Relaxed structures: P63/mmc Ti3Al(10-10) on Pm-3m RuAl(100)

2 cells of Ti3Al(10-10) on 6 of RuAl(100), with [1-210] along [010]; the film is strained by +3.8% and −3.4% in the plane and −0.9% along its normal. The learned potential PET-MAD placed the film on the substrate, for up to three pairs of terminations. DFT then relaxed up to 6 Å on each side of the interface, with the rest of the substrate held and the rest of the film rigid, and the same atoms of each slab alone.

The interface (36 Al, 24 Ru and 36 Ti atoms), relaxed in r2SCAN+rVV10:
96
Lattice="5.9573 0 0 0 8.9359 0 0 0 38.4" pbc="T T F"
Al 1.49 1.49 6.816
Al 4.469 1.49 6.816
Al 1.49 4.469 6.816
Al 4.469 4.469 6.816
Al 1.49 7.448 6.816
Al 4.469 7.448 6.816
Ru 0.001 2.977 8.082
Ru 2.979 2.977 8.082
Ru 0.001 5.956 8.082
Ru 2.979 5.956 8.082
Ru 0.001 8.934 8.082
Ru 2.979 8.934 8.082
Al 1.49 1.489 9.64
Al 4.469 1.489 9.64
Al 1.49 4.468 9.64
Al 4.469 4.468 9.64
Al 1.49 7.446 9.64
Al 4.469 7.446 9.64
Ru 0 0 11.089
Ru 2.979 0 11.089
Ru 0 2.978 11.089
Ru 2.979 2.978 11.089
Ru 0 5.957 11.089
Ru 2.979 5.957 11.089
Al 1.5 1.489 12.58
Al 4.458 1.489 12.58
Al 1.499 4.493 12.584
Al 4.458 4.493 12.584
Al 1.499 7.421 12.584
Al 4.458 7.421 12.584
Ru 0 3.027 14.05
Ru 0 8.887 14.05
Ru 2.978 3.016 14.082
Ru 0 5.957 14.128
Ru 2.978 5.957 14.133
Ru 2.978 8.898 14.082
Al 1.456 1.489 15.399
Al 4.5 1.489 15.398
Al 1.493 4.487 15.616
Al 4.463 4.487 15.616
Al 1.493 7.428 15.616
Al 4.463 7.427 15.616
Ru 2.978 0.155 17.032
Ru 2.978 2.824 17.032
Ru 5.956 0.117 17.066
Ru 5.956 2.862 17.066
Ru 2.977 5.957 17.192
Ru 5.956 5.957 17.294
Ti 1.518 4.005 18.548
Ti 4.431 4.012 18.547
Ti 1.518 7.909 18.548
Ti 4.431 7.903 18.547
Al 2.969 1.49 19.337
Ti 5.945 1.49 19.265
Al 2.972 5.957 19.738
Ti 5.955 5.957 19.701
Al 5.951 3.673 21.121
Al 5.951 8.242 21.121
Ti 2.974 3.682 21.169
Ti 2.974 8.233 21.169
Ti 1.428 1.489 21.919
Ti 4.516 1.49 21.92
Ti 1.421 5.957 22.004
Ti 4.525 5.958 22.003
Ti 1.432 3.72 23.681
Ti 4.514 3.727 23.681
Ti 1.432 8.188 23.681
Ti 4.514 8.195 23.681
Ti 2.972 1.49 24.419
Ti 2.972 5.958 24.419
Al 5.951 1.488 24.457
Al 5.951 5.956 24.457
Al 2.975 3.724 26.094
Ti 5.952 3.723 26.132
Al 2.975 8.192 26.094
Ti 5.952 8.191 26.132
Ti 1.532 1.495 26.872
Ti 4.41 1.484 26.869
Ti 1.532 5.963 26.872
Ti 4.41 5.952 26.869
Ti 1.531 3.727 28.614
Ti 4.422 3.723 28.615
Ti 1.531 8.195 28.614
Ti 4.422 8.191 28.615
Al 2.974 1.49 29.343
Al 2.974 5.958 29.343
Ti 5.953 1.491 29.362
Ti 5.953 5.959 29.362
Ti 2.976 3.722 30.998
Ti 2.976 8.19 30.998
Al 5.955 3.723 31.053
Al 5.955 8.191 31.053
Ti 1.529 1.489 31.692
Ti 4.421 1.49 31.693
Ti 1.529 5.957 31.692
Ti 4.421 5.958 31.693

The strained slab of P63/mmc Ti3Al(10-10) alone (12 Al and 36 Ti atoms), relaxed in r2SCAN+rVV10:
48
Lattice="5.9573 0 0 0 8.9359 0 0 0 25.92" pbc="T T F"
Ti 1.409 3.725 6.507
Ti 4.514 3.725 6.507
Ti 1.41 8.193 6.507
Ti 4.513 8.193 6.507
Al 2.962 1.491 7.117
Al 2.962 5.959 7.117
Ti 5.94 1.491 7.253
Ti 5.94 5.959 7.253
Ti 2.962 3.725 8.82
Ti 2.962 8.193 8.821
Al 5.94 3.725 8.866
Al 5.94 8.193 8.866
Ti 1.415 1.49 9.623
Ti 4.507 1.492 9.623
Ti 1.416 5.958 9.623
Ti 4.507 5.96 9.623
Ti 1.421 3.721 11.367
Ti 4.503 3.728 11.366
Ti 1.421 8.189 11.367
Ti 4.503 8.196 11.366
Ti 2.961 1.492 12.104
Al 5.94 1.49 12.142
Ti 2.961 5.96 12.104
Al 5.94 5.957 12.142
Al 2.964 3.725 13.779
Ti 5.941 3.724 13.817
Al 2.964 8.193 13.779
Ti 5.941 8.192 13.817
Ti 1.521 1.496 14.557
Ti 4.399 1.485 14.555
Ti 1.521 5.965 14.557
Ti 4.399 5.953 14.555
Ti 1.52 3.728 16.299
Ti 4.411 3.724 16.3
Ti 1.52 8.196 16.299
Ti 4.411 8.193 16.3
Al 2.963 1.491 17.028
Ti 5.943 1.492 17.047
Al 2.963 5.959 17.028
Ti 5.943 5.96 17.047
Ti 2.965 3.723 18.683
Al 5.944 3.724 18.738
Ti 2.965 8.191 18.683
Al 5.944 8.192 18.738
Ti 1.518 1.49 19.378
Ti 4.41 1.491 19.379
Ti 1.518 5.958 19.378
Ti 4.41 5.959 19.379

The interface (36 Al, 24 Ru and 36 Ti atoms), relaxed in r2SCAN+rVV10:
96
Lattice="5.9573 0 0 0 8.9359 0 0 0 38.4" pbc="T T F"
Al 1.49 1.49 6.785
Al 4.469 1.49 6.785
Al 1.49 4.469 6.785
Al 4.469 4.469 6.785
Al 1.49 7.448 6.785
Al 4.469 7.448 6.785
Ru 0.001 2.977 8.05
Ru 2.979 2.977 8.05
Ru 0.001 5.956 8.05
Ru 2.979 5.956 8.05
Ru 0.001 8.934 8.05
Ru 2.979 8.934 8.05
Al 1.49 1.489 9.608
Al 4.469 1.489 9.608
Al 1.49 4.468 9.608
Al 4.469 4.468 9.608
Al 1.49 7.446 9.608
Al 4.469 7.446 9.608
Ru 0 0 11.057
Ru 2.979 0 11.057
Ru 0 2.978 11.057
Ru 2.979 2.978 11.057
Ru 0 5.957 11.057
Ru 2.979 5.957 11.057
Al 1.49 1.489 12.56
Al 4.468 1.493 12.553
Al 1.49 4.468 12.559
Al 4.468 4.464 12.553
Al 1.49 7.446 12.562
Al 4.468 7.446 12.553
Ru 2.987 0.005 14.061
Ru 5.948 0.005 14.061
Ru 2.982 2.979 14.068
Ru 5.954 2.978 14.068
Ru 2.987 5.951 14.061
Ru 5.948 5.952 14.061
Al 1.489 1.459 15.516
Al 4.468 1.497 15.541
Al 1.489 4.498 15.516
Al 4.468 4.46 15.541
Al 1.489 7.446 15.49
Al 4.467 7.446 15.498
Ru 0.042 2.978 17.098
Ru 2.936 2.979 17.098
Ru 2.994 6.032 17.079
Ru 5.941 6.032 17.078
Ru 2.994 8.861 17.079
Ru 5.941 8.861 17.077
Al 1.488 1.217 18.439
Ti 4.468 1.368 18.435
Ti 4.468 4.589 18.434
Al 1.489 4.739 18.439
Ti 4.467 7.447 18.64
Ti 1.488 7.446 18.876
Ti 0.051 2.979 19.742
Ti 2.928 2.978 19.741
Ti 0.065 0.62 20.874
Ti 2.913 0.617 20.871
Ti 0.065 5.338 20.873
Ti 2.913 5.338 20.873
Ti 4.467 7.447 21.721
Al 1.489 7.446 21.8
Ti 4.466 2.979 21.888
Al 1.489 2.979 21.957
Ti 1.491 0.744 23.497
Al 4.471 0.745 23.459
Ti 1.491 5.212 23.497
Al 4.471 5.213 23.459
Ti 3.028 2.985 24.236
Ti 5.906 2.973 24.235
Ti 5.906 7.441 24.235
Ti 3.028 7.452 24.236
Ti 3.032 0.748 25.975
Ti 5.907 0.741 25.976
Ti 3.032 5.216 25.975
Ti 5.907 5.209 25.976
Ti 1.49 2.98 26.713
Ti 1.49 7.448 26.713
Al 4.469 2.978 26.751
Al 4.469 7.446 26.751
Al 1.492 0.746 28.369
Ti 4.474 0.743 28.431
Al 1.492 5.214 28.369
Ti 4.474 5.211 28.431
Ti 0.031 2.978 29.172
Ti 2.942 2.98 29.167
Ti 0.031 7.446 29.172
Ti 2.942 7.448 29.167
Ti 0.068 0.745 30.847
Ti 2.942 0.748 30.841
Ti 0.068 5.213 30.847
Ti 2.942 5.216 30.841
Ti 4.473 2.98 31.591
Ti 4.473 7.448 31.591
Al 1.499 2.98 31.664
Al 1.499 7.448 31.664

The strained slab of P63/mmc Ti3Al(10-10) alone (12 Al and 36 Ti atoms), relaxed in r2SCAN+rVV10:
48
Lattice="5.9573 0 0 0 8.9359 0 0 0 26.88" pbc="T T F"
Al 1.488 0.745 6.852
Ti 4.471 0.745 6.852
Al 1.489 5.213 6.852
Ti 4.471 5.213 6.852
Ti 0.009 2.979 7.665
Ti 2.973 2.979 7.666
Ti 0.009 7.447 7.665
Ti 2.973 7.447 7.666
Ti 0.034 0.745 9.378
Ti 2.937 0.745 9.377
Ti 0.034 5.213 9.378
Ti 2.937 5.213 9.377
Al 1.486 2.979 10.126
Ti 4.463 2.979 10.137
Al 1.486 7.447 10.126
Ti 4.463 7.447 10.137
Ti 1.487 0.744 11.831
Al 4.467 0.745 11.793
Ti 1.487 5.212 11.831
Al 4.467 5.213 11.793
Ti 3.023 2.985 12.571
Ti 5.902 2.973 12.569
Ti 5.902 7.441 12.569
Ti 3.023 7.452 12.571
Ti 3.027 0.748 14.309
Ti 5.902 0.741 14.31
Ti 3.027 5.216 14.309
Ti 5.902 5.209 14.31
Ti 1.485 2.98 15.047
Ti 1.485 7.448 15.047
Al 4.465 2.978 15.085
Al 4.465 7.446 15.085
Al 1.487 0.746 16.703
Al 1.487 5.214 16.703
Ti 4.47 0.743 16.765
Ti 4.47 5.211 16.765
Ti 0.027 2.978 17.506
Ti 2.937 2.98 17.502
Ti 0.027 7.446 17.506
Ti 2.937 7.448 17.502
Ti 0.064 0.745 19.182
Ti 2.938 0.748 19.176
Ti 0.064 5.213 19.182
Ti 2.938 5.216 19.176
Ti 4.469 2.98 19.925
Ti 4.469 7.448 19.925
Al 1.494 2.98 19.998
Al 1.494 7.448 19.998
